Relaxed point defects in Co28Al (I-43m)

Each is one defect in a periodic cell, named by the atoms that it adds and removes. Nearby atoms may have rearranged, and its site needn't be the most stable one. Unless it was free, the lattice is the bulk crystal's, which may come from another functional.

One interstitial H atom (Al2Co56H, net moment 101.7 μB), relaxed in r2SCAN with the lattice free:
59
Lattice="8.6135 -0.0067 0 0 0 8.6063 -8.6068 -8.6068 8.6063" pbc="T T T"
Co 0.79 -0.782 2.412
Co 2.719 -2.71 2.706
Co 3.098 -0.353 3.076
Co 5.098 -1.87 3.508
Co -1.225 -1.226 3.936
Co 1.267 -1.259 4.628
Co -1.868 -5.071 5.085
Co 1.884 -3.535 5.085
Co 3.543 -1.875 5.085
Co -0.338 -3.089 5.511
Co 5.526 -0.346 5.511
Co -2.701 -2.702 5.887
Co -0.786 -0.787 6.175
Co -3.515 -5.083 6.732
Co 3.531 -3.523 6.732
Co -1.594 -7.005 7.006
Co 1.61 -1.601 7.006
Co -3.945 -7.388 7.388
Co -1.21 -4.654 7.388
Co 1.226 -3.953 7.388
Co 3.961 -1.218 7.388
Co 0.793 -6.174 7.812
Co -0.777 -2.432 7.812
Co 6.183 -0.785 7.812
Co -5.515 -5.516 8.247
Co -3.082 -3.083 8.247
Co -3.082 -5.517 8.953
Co 3.098 -3.089 8.953
Co -2.428 -7.824 9.381
Co -0.775 -6.171 9.381
Co 0.79 -2.436 9.381
Co 2.444 -0.782 9.381
Co -4.649 -7.388 9.812
Co 1.227 -4.657 9.812
Co -1.211 -3.95 9.812
Co 4.665 -1.218 9.812
Co -7.005 -7.006 10.189
Co -1.593 -1.594 10.189
Co -5.082 -5.083 10.467
Co -3.516 -3.516 10.467
Co -0.774 -7.824 11.018
Co -2.703 -5.896 11.312
Co -3.083 -8.253 11.683
Co -0.345 -5.516 11.683
Co 0.361 -3.09 11.683
Co -5.082 -6.736 12.114
Co 1.878 -5.09 12.114
Co -1.862 -3.516 12.114
Co -7.372 -7.373 12.542
Al -4.299 -4.3 12.902
Co -1.252 -7.347 13.234
H -8.602 -8.603 13.327
Co -3.528 -6.731 13.691
Co -5.51 -8.26 14.118
Co 0.354 -5.517 14.118
Co -5.897 -5.898 14.493
Co -7.812 -7.813 14.781
Co -6.167 -7.821 16.418
Al -8.602 -8.603 17.201

One interstitial F atom (Al3Co84F, net moment 152.8 μB), relaxed in r2SCAN with the lattice free:
88
Lattice="0.0063 -8.6289 0.0227 12.9733 -4.3127 -4.2936 -25.9466 17.2315 17.1934" pbc="T T T"
Co 7.872 -9.409 -2.413
Co 9.444 -7.841 -2.418
Co 7.074 -7.027 -1.578
Co 4.742 -7.396 -1.208
Co 7.437 -4.672 -1.197
Co 3.986 -1.21 -1.203
Co 2.545 -7.825 -0.779
Co 6.211 -0.787 -0.779
Co 3.199 -5.497 -0.344
Co 5.544 -3.101 -0.345
Al 0.017 -0.275 0.277
Co 5.582 -5.54 0.366
Co 3.112 -3.082 0.376
Co -0.801 -6.115 0.842
Co 0.796 -2.492 0.816
Co 2.445 -0.78 0.782
Co -1.211 -3.933 1.228
Co 3.986 1.205 1.212
Co 1.264 -4.682 1.262
Co 1.63 -7.042 1.605
Co -1.645 -1.604 1.606
Co 3.551 -5.118 1.901
Co -0.8 0.786 2.422
Co 0.796 -0.814 2.494
Co -2.723 -5.91 2.729
Co 0.372 -3.124 3.126
Co -3.106 0.357 3.103
Co -0.353 3.091 3.102
Co -1.873 -3.53 3.532
Co -3.529 -1.873 3.53
Co -5.132 1.875 3.503
Co -1.211 -1.226 3.935
Al -4.312 -4.319 4.321
Co -1.223 1.216 4.66
Co -5.101 -1.879 5.098
Co -3.563 1.87 5.067
Co -1.88 3.524 5.084
Co -6.763 5.093 5.083
Co -3.121 -0.359 5.533
Co -5.564 0.344 5.527
Co -8.296 3.09 5.518
Co -2.723 -2.727 5.912
Co -5.944 2.711 5.897
Co -7.875 0.781 6.168
Co -5.132 5.105 6.734
Co -7.05 -1.612 7.018
Co -10.25 1.582 7.026
Co -4.709 -1.227 7.416
Co -9.861 3.938 7.378
Co -7.43 4.66 7.396
Co -6.278 0.762 7.847
Co -7.875 2.441 7.828
Co -9.431 6.17 7.811
Co -11.093 7.818 7.825
Co -11.758 5.517 8.181
Al -8.66 8.61 8.604
Co -11.709 3.053 8.978
Co -9.422 2.414 9.414
Co -7.845 6.178 9.377
Co -11.093 9.389 9.397
Co -9.775 4.659 9.793
Co -12.617 7.385 9.829
Co -13.327 9.819 9.811
Co -10.217 7.032 10.182
Co -12.007 5.033 10.343
Co -13.775 3.473 10.411
Co -16.536 7.854 11.032
Co -14.92 5.973 11.241
Co -11.343 2.71 11.337
Co -17.072 5.522 11.693
Co -14.196 8.261 11.686
Co -11.758 9.033 11.697
F -13.188 5.254 11.961
Co -15.457 3.505 12.124
Co -13.773 10.499 12.116
Co -12.007 6.871 12.181
Co -16.079 9.818 12.545
Co -18.537 7.394 12.558
Co -16.094 7.388 13.261
Co -18.509 9.825 13.261
Co -15.457 5.09 13.71
Co -19.174 12.14 13.681
Co -17.682 5.505 14.128
Co -20.364 8.262 14.129
Co -16.957 11.697 14.123
Co -20.023 5.903 14.514
Co -20.818 12.15 15.331
Co -22.404 13.716 15.338

One interstitial N atom (Al3Co84N, net moment 152 μB), relaxed in r2SCAN with the lattice free:
88
Lattice="0 0 -8.6003 -12.9384 4.3108 -4.3001 -25.8768 17.2431 -17.2006" pbc="T T T"
Co -33.696 19.679 -26.595
N -38.808 21.55 -25.806
Co -28.307 18.021 -25.023
Co -35.24 19.668 -25.012
Co -30.535 18.46 -24.596
Co -32.885 18.835 -24.213
Co -25.072 16.446 -23.389
Co -31.419 16.887 -22.728
Co -29.006 17.593 -22.734
Co -29.439 15.357 -22.312
Co -27.192 15.926 -21.854
Co -33.285 18.458 -21.861
Al -38.808 21.55 -21.514
Co -24.546 15.926 -21.173
Co -23.981 13.687 -20.71
Co -26.225 14.12 -20.292
Co -29.007 16.885 -20.289
Co -31.42 17.592 -20.297
Co -26.669 16.445 -19.636
Co -20.776 12.145 -19.084
Co -22.339 13.714 -19.072
Co -24.257 15.627 -18.792
Co -24.65 13.277 -18.415
Co -29.834 18.453 -18.415
Co -26.652 14.806 -18
Co -28.307 16.457 -18.001
Co -32.055 18.026 -17.992
Co -22.78 11.708 -17.568
Co -20.347 11.709 -16.862
Co -22.78 14.149 -16.856
Co -14.82 7.859 -16.41
Co -19.685 9.404 -16.432
Co -18.044 11.057 -16.429
Co -25.088 14.806 -16.424
Co -12.577 7.426 -15.991
Co -24.65 12.579 -16.008
Co -29.834 16.025 -16.008
Co -15.658 10.22 -15.628
Co -27.482 15.629 -15.632
Co -22.339 12.143 -15.352
Co -20.777 13.711 -15.339
Co -16.463 7.832 -14.772
Co -18.025 9.401 -14.784
Co -14.544 5.918 -14.492
Co -19.946 11.333 -14.51
Co -23.144 14.531 -14.498
Co -14.152 8.268 -14.115
Co -17.597 11.708 -14.128
Co -25.516 14.12 -14.131
Co -12.149 6.739 -13.7
Co -23.981 12.17 -13.713
Co -16.022 9.838 -13.268
Al -21.544 12.928 -12.911
Co -16.022 7.397 -12.555
Co -18.455 9.837 -12.562
Co -13.714 6.74 -12.124
Co -20.758 10.489 -12.129
Co -19.117 12.142 -12.132
Co -8.967 5.521 -11.708
Co -14.152 8.967 -11.708
Co -11.32 5.917 -11.332
Co -23.144 11.326 -11.327
Co -16.463 9.403 -11.051
Co -18.025 7.834 -11.039
Co -13.73 5.1 -10.489
Co -15.657 7.014 -10.197
Co -18.855 10.213 -10.21
Co -9.795 3.953 -9.833
Co -7.382 4.659 -9.827
Co -13.286 7.425 -9.831
Co -21.205 9.838 -9.827
Co -9.363 6.189 -9.411
Co -14.821 9.376 -9.413
Co -5.516 3.088 -8.961
Co -11.609 5.62 -8.954
Al -17.257 8.617 -8.611
Co -14.255 5.62 -8.273
Co -7.382 3.954 -7.396
Co -9.795 4.661 -7.389
Co -12.132 5.101 -6.736
Co -8.967 3.092 -5.515
Co -5.105 1.867 -5.094
Co -6.746 3.52 -5.092
Co -10.495 5.089 -5.1
Co -3.562 1.878 -3.511
Co -10.495 3.525 -3.522
Co -8.267 3.086 -3.096
Co -5.917 2.711 -2.713

One interstitial C atom (Al3CCo84, net moment 151.1 μB), relaxed in r2SCAN with the lattice free:
88
Lattice="0 -8.5925 0 -12.9367 4.2963 -4.3124 -25.8734 17.1851 -17.2495" pbc="T T T"
Co -35.281 16.402 -19.684
Co -33.721 17.983 -19.684
Co -32.89 15.616 -18.864
Co -33.186 13.242 -18.559
Co -29.839 9.816 -18.474
Co -30.538 15.993 -18.467
Co -32.068 9.393 -18.032
Co -28.316 16.414 -18.04
Co -31.37 11.679 -17.606
Co -28.954 14.112 -17.604
Co -28.954 11.681 -16.902
Co -31.37 14.114 -16.9
Co -28.316 9.379 -16.466
Co -26.657 11.026 -16.468
Co -25.096 14.755 -16.469
Co -29.839 7.385 -16.032
Co -24.651 12.541 -16.028
Co -27.088 13.245 -16.034
Co -27.489 15.595 -15.657
Co -24.288 10.182 -15.647
Co -29.391 13.678 -15.38
Co -25.135 7.797 -14.822
Co -26.674 9.382 -14.813
Co -23.175 14.474 -14.551
Co -22.879 8.255 -14.247
Co -26.226 11.681 -14.161
Co -25.527 14.096 -14.155
Co -20.772 6.745 -13.73
Co -22.357 10.456 -13.73
Co -23.997 12.104 -13.72
Co -24.695 9.818 -13.294
Al -21.564 4.304 -12.941
C -21.564 8.6 -12.941
Co -24.695 7.383 -12.588
Co -23.997 5.096 -12.161
Co -22.357 6.745 -12.151
Co -20.772 10.456 -12.151
Co -19.132 12.104 -12.161
Co -17.601 5.504 -11.726
Co -20.25 8.255 -11.634
Co -22.879 8.946 -11.634
Co -23.175 2.727 -11.33
Co -19.954 5.881 -11.33
Co -17.993 7.797 -11.059
Co -20.784 3.514 -10.509
Co -15.639 7.003 -10.225
Co -18.841 10.182 -10.234
Co -18.477 3.948 -9.854
Co -16.04 4.653 -9.848
Co -16.471 2.434 -9.413
Co -18.033 6.162 -9.412
Co -19.677 7.798 -9.385
Co -14.813 9.379 -9.415
Co -14.175 3.088 -8.979
Al -17.244 0.008 -8.628
Co -14.175 5.52 -8.277
Co -14.813 -0.771 -7.841
Co -18.033 2.446 -7.844
Co -16.471 6.174 -7.843
Co -12.59 -1.192 -7.414
Co -13.289 1.223 -7.407
Co -16.04 3.955 -7.409
Co -15.639 1.605 -7.032
Co -13.738 3.522 -6.755
Co -12.198 5.107 -6.747
Co -9.408 0.798 -6.197
Co -14.552 -2.691 -5.912
Co -11.351 2.722 -5.922
Co -8.275 -3.071 -5.512
Co -14.151 -0.341 -5.535
Co -11.714 0.364 -5.541
Co -8.98 3.086 -5.512
Co -10.515 -3.486 -5.072
Co -12.159 -1.85 -5.1
Co -13.72 1.878 -5.101
Co -9.848 -1.195 -4.664
Co -7.407 1.21 -4.664
Co -7.407 -1.195 -3.968
Co -9.848 1.21 -3.968
Co -6.74 -3.486 -3.559
Co -10.515 3.501 -3.559
Co -8.98 -3.071 -3.12
Co -5.541 0.364 -3.09
Co -8.275 3.086 -3.12
Co -5.904 -5.87 -2.71
Co -3.517 -5.07 -1.876
Co -5.057 -3.485 -1.885
Al -0.011 -8.585 -0.003

One interstitial B atom (Al3BCo84, net moment 151 μB), relaxed in r2SCAN with the lattice free:
88
Lattice="0 0 -8.5919 -12.9444 4.3152 -4.2959 -25.8888 17.2606 -17.1837" pbc="T T T"
Co -33.709 19.699 -26.571
B -38.826 21.572 -25.787
Co -28.314 18.034 -24.992
Co -35.238 19.684 -24.979
Co -30.543 18.479 -24.572
Co -32.894 18.851 -24.189
Co -25.09 16.468 -23.335
Co -23.153 14.552 -23.073
Co -31.435 16.904 -22.707
Co -29.012 17.606 -22.708
Co -29.471 15.369 -22.299
Co -27.231 15.919 -21.836
Co -33.301 18.476 -21.839
Al -38.826 21.572 -21.491
Co -24.533 15.919 -21.146
Co -23.99 13.687 -20.68
Co -26.233 14.143 -20.275
Co -29.012 16.907 -20.274
Co -31.435 17.609 -20.275
Co -26.674 16.468 -19.647
Co -20.785 12.154 -19.065
Co -22.345 13.723 -19.049
Co -24.271 15.644 -18.773
Co -24.662 13.289 -18.394
Co -29.846 18.471 -18.392
Co -26.661 14.825 -17.988
Co -28.314 16.479 -17.99
Co -32.069 18.045 -17.973
Co -22.796 11.714 -17.551
Co -20.356 11.722 -16.847
Co -22.796 14.169 -16.839
Co -14.83 7.881 -16.384
Co -19.695 9.415 -16.417
Co -18.055 11.069 -16.41
Co -25.103 14.825 -16.402
Co -12.586 7.425 -15.979
Co -24.662 12.594 -15.996
Co -29.846 16.043 -15.998
Co -15.666 10.237 -15.613
Co -27.493 15.644 -15.617
Co -22.345 12.16 -15.341
Co -20.785 13.729 -15.325
Co -16.474 7.845 -14.753
Co -18.035 9.414 -14.769
Co -14.549 5.924 -14.477
Co -19.95 11.348 -14.497
Co -14.158 8.279 -14.098
Co -17.599 11.719 -14.114
Co -25.531 14.143 -14.115
Co -12.159 6.742 -13.692
Co -23.99 12.196 -13.71
Co -16.024 9.854 -13.255
Al -21.556 12.941 -12.899
Co -18.463 9.846 -12.551
Co -16.024 7.398 -12.543
Co -10.506 3.534 -12.104
Co -13.716 6.742 -12.106
Co -20.765 10.499 -12.114
Co -19.125 12.153 -12.121
Co -8.973 5.525 -11.702
Co -14.158 8.974 -11.7
Co -11.326 5.924 -11.321
Co -23.153 11.331 -11.317
Co -18.035 7.839 -11.029
Co -16.474 9.407 -11.045
Co -13.729 5.1 -10.448
Co -15.666 7.016 -10.185
Co -18.87 10.22 -10.201
Co -9.808 3.961 -9.82
Co -7.385 4.663 -9.82
Co -13.289 7.425 -9.82
Co -21.221 9.848 -9.818
Co -9.349 6.198 -9.411
Co -14.83 9.371 -9.414
Co -5.519 3.092 -8.951
Co -11.589 5.649 -8.948
Al -17.264 8.626 -8.603
Co -14.287 5.649 -8.258
Co -7.385 3.959 -7.387
Co -9.808 4.661 -7.386
Co -12.146 5.1 -6.759
Co -8.973 3.097 -5.504
Co -5.111 1.869 -5.092
Co -6.751 3.523 -5.086
Co -10.506 5.089 -5.102
Co -3.582 1.883 -3.499
Co -8.276 3.089 -3.092
Co -5.925 2.717 -2.71
